Ca2VI6 (P-31m)

Ca2VI6 was derived from Mg2VI6 (P-31m; itself a constructed crystal) by replacing Mg by Ca.

How was it computed?
The geometry is from HSE06+D3 (VASP, 500 eV cutoff) under symmetry constraints. Values from r2SCAN+D3(BJ) (our DFT code) follow a separate relaxation.

Computing times, on virtual CPUs of a shared AMD EPYC server
Method | k-points | One run
HSE06+D3 (VASP) | 2×2×2 | not given
r2SCAN+D3(BJ) (our DFT code) | 4×4×4 | 1.8 min on 1 CPU
r2SCAN+D3(BJ)-ATM (our DFT code) | 4×4×4 | 26 s on 2 CPUs
PBEsol+DMFT (w2dynamics) | 6×6×6 | not given
One run is the wall time to compute the 9-atom cell from scratch, at fixed geometry with those k-points, plus any analysis of its bands, orbitals and charges, which differs between methods. Semilocal runs correct the energies, forces and stresses of HSE06+D3 (VASP) for a coarse k-mesh, and a single run's time leaves them out. DMFT's k-points and times are for primitive cells, which can have fewer atoms, and one run covers its bands and all the iterations of its loop.

Spin-orbit coupling is left out of the properties listed below, though the crystal holds I. The formation energy's elemental references include the I2 molecule. HSE06+D3 (VASP): In tests on layered crystals, this functional mostly had a layer's own lattice within 1%, but put the layers 2 to 3% too far apart. The HSE06+D3 k-mesh is coarse, which can put its gap about 0.1 eV off. Bulk Ca2VI6 was computed with parallel spins. At its relaxed geometry under rVV10, the lower of two antiparallel starts ends within 15 meV per magnetic atom, so the true order is left open.

What does the calculation predict?
Property | Method and value
Band gap (eV) | HSE06+D3 gives 4.01, r2SCAN+D3(BJ) gives 2.35
Formation energy (eV/atom) | r2SCAN+D3(BJ) gives −1.750
Spin moment per atom (μB) | HSE06+D3 gives 0.33, r2SCAN+D3(BJ) gives 0.33
Volume per atom (Å³) | HSE06+D3 gives 39.34, r2SCAN+D3(BJ) gives 37.87

In HSE06+D3 the valence edge is mainly V d and I p; the conduction edge is mainly V d. All-electron LDA in the program FLEUR disagrees on the band gap, giving 1.00 eV. Local-orbital LDA in the program CP2K disagrees on the band gap, giving 1.11 eV. Dynamical mean-field theory (PBEsol+DMFT in w2dynamics; U = 5.8 eV and J = 0.64 eV on V d; a static U of 3 eV on I p) describes the paramagnet at 600 K. Such results depend on U and J, and a gap is typically 0.6 eV off. The paramagnet is an insulator, whose states are 87% V d just below the gap and 82% just above. It has a gap of about 2.8 eV and unscreened d moments of up to 3.0 μB.

What is known of its stability?
At 0 K, HSE06+D3 finds no imaginary vibration at the zone centre.

Where are the atoms?
The crystal is trigonal (P-31m). Its primitive cell in POSCAR format:
Ca2VI6
1.0
7.5732 0 0
-3.7866 6.5586 0
0 0 7.1279
Ca V I
2 1 6
Direct
0.3333 0.6667 0
0.6667 0.3333 0
0 0 0
0.3093 0 0.2389
0.6907 0 0.7611
0 0.3093 0.2389
0 0.6907 0.7611
0.6907 0.6907 0.2389
0.3093 0.3093 0.7611